Relaxed structures: P-4m2 InGaP2(100) [zincblende (110)] on F-43m GaAs(110)

1 cell of InGaP2(100) on 1 of GaAs(110), with [010] along [1-10]; the film is strained by +0.3% and −1.0% in the plane and +0.5% along its normal. The learned potential PET-MAD placed the film on the substrate, for up to three pairs of terminations. DFT then relaxed up to 6 Å on each side of the interface, with the rest of the substrate held and the rest of the film rigid, and the same atoms of each slab alone.

The interface (12 As, 18 Ga, 6 In and 12 P atoms), relaxed in r2SCAN+rVV10:
48
Lattice="3.9949 0 0 0 5.6497 0 0 0 60.48" pbc="T T F"
As 3.987 1.229 7.09
Ga 1.99 2.421 7.759
Ga 3.994 0.015 9.243
As 1.995 4.246 9.343
As 3.994 1.387 11.309
Ga 1.997 2.811 11.34
Ga 0 0 13.322
As 1.998 4.237 13.322
As 0 1.412 15.32
Ga 1.998 2.825 15.32
Ga 0 0 17.317
As 1.998 4.237 17.317
As 0 1.412 19.314
Ga 1.998 2.825 19.314
Ga 0 0 21.312
As 1.998 4.237 21.312
As 0 1.412 23.31
Ga 1.998 2.825 23.31
As 1.998 4.234 25.307
Ga 0.001 5.646 25.301
As 0.002 1.408 27.29
Ga 2 2.824 27.309
As 2.001 4.226 29.317
Ga 0.004 5.645 29.28
P 0.002 1.405 31.16
Ga 2.001 2.715 31.254
P 1.998 3.981 33.245
In 0.002 5.523 33.181
P 0.002 1.394 35.198
Ga 2 2.685 35.228
P 1.999 3.977 37.21
In 0 5.518 37.21
P 0.001 1.402 39.212
Ga 1.997 2.692 39.211
P 1.999 3.977 41.214
In 0 5.518 41.214
P 0.001 1.402 43.217
Ga 1.997 2.692 43.216
P 1.999 3.977 45.219
In 0 5.518 45.219
P 0.001 1.402 47.221
Ga 1.997 2.692 47.22
P 2.001 3.955 49.23
In 0.004 5.503 49.196
P 0.007 1.382 51.236
Ga 2.005 2.682 51.268
In 0.001 5.117 52.832
P 2.001 3.767 53.391

The strained slab of P-4m2 InGaP2(100) [zincblende (110)] alone (6 Ga, 6 In and 12 P atoms), relaxed in r2SCAN+rVV10:
24
Lattice="3.9949 0 0 0 5.6497 0 0 0 35.84" pbc="T T F"
P 0.001 1.287 6.678
Ga 1.998 2.313 7.397
In 0.002 5.535 8.826
P 2 3.999 9.016
P 0.002 1.368 10.922
Ga 2 2.672 10.997
P 1.999 3.977 12.965
In 0 5.518 12.965
P 0.001 1.402 14.967
Ga 1.997 2.692 14.966
P 1.999 3.977 16.97
In 0 5.518 16.969
P 0.001 1.402 18.972
Ga 1.997 2.692 18.971
P 1.999 3.977 20.974
In 0 5.518 20.974
P 0.001 1.402 22.976
Ga 1.997 2.692 22.975
P 2.001 3.955 24.985
In 0.004 5.503 24.951
P 0.007 1.382 26.991
Ga 2.005 2.682 27.023
In 0.001 5.117 28.587
P 2.001 3.767 29.146

The interface (12 As, 18 Ga, 6 In and 12 P atoms), relaxed in r2SCAN+rVV10:
48
Lattice="3.9949 0 0 0 5.6497 0 0 0 60.48" pbc="T T F"
As 3.987 1.229 6.981
Ga 1.99 2.421 7.65
Ga 3.994 0.015 9.134
As 1.995 4.246 9.234
As 3.994 1.387 11.2
Ga 1.997 2.811 11.232
Ga 0 0 13.214
As 1.998 4.237 13.214
As 0 1.412 15.211
Ga 1.998 2.825 15.211
Ga 0 0 17.209
As 1.998 4.237 17.209
As 0 1.412 19.206
Ga 1.998 2.825 19.206
Ga 0 0 21.204
As 1.998 4.237 21.204
As 0 1.412 23.201
Ga 1.998 2.825 23.201
Ga 0.001 0.007 25.212
As 1.998 4.245 25.178
As 0.004 1.418 27.219
Ga 2.002 2.825 27.152
As 2.002 4.245 29.116
Ga 0.005 5.635 29.22
In 2.004 2.71 31.214
P 0.005 1.178 31.258
P 2.001 4.239 33.218
Ga 0.004 5.525 33.238
P 0.003 1.17 35.225
In 2.001 2.704 35.217
P 2.001 4.235 37.216
Ga 0.002 5.525 37.215
P 0.005 1.161 39.219
In 2.001 2.702 39.218
P 2.001 4.235 41.221
Ga 0.002 5.525 41.22
P 0.005 1.161 43.223
In 2.001 2.702 43.223
P 2.001 4.235 45.226
Ga 0.002 5.525 45.224
P 0.005 1.161 47.228
In 2.001 2.702 47.227
Ga 0.007 5.501 49.193
P 2.005 4.2 49.263
P 0.011 1.176 51.173
In 2.01 2.709 51.351
Ga 0.004 5.158 52.802
P 2.004 4.119 53.499

The strained slab of P-4m2 InGaP2(100) [zincblende (110)] alone (6 Ga, 6 In and 12 P atoms), relaxed in r2SCAN+rVV10:
24
Lattice="3.9949 0 0 0 5.6497 0 0 0 35.84" pbc="T T F"
P 0.001 0.956 6.693
In 1.999 2.312 7.245
P 2.001 4.229 8.842
Ga 0.003 5.536 8.807
P 0.004 1.146 10.855
In 2.001 2.693 10.875
P 2.001 4.235 12.864
Ga 0.002 5.525 12.863
P 0.005 1.161 14.866
In 2.001 2.702 14.866
P 2.001 4.235 16.868
Ga 0.002 5.525 16.867
P 0.005 1.161 18.87
In 2.001 2.702 18.87
P 2.001 4.235 20.873
Ga 0.002 5.525 20.872
P 0.005 1.161 22.875
In 2.001 2.702 22.875
Ga 0.007 5.501 24.84
P 2.005 4.2 24.91
P 0.011 1.176 26.82
In 2.01 2.709 26.998
Ga 0.004 5.158 28.449
P 2.004 4.119 29.146
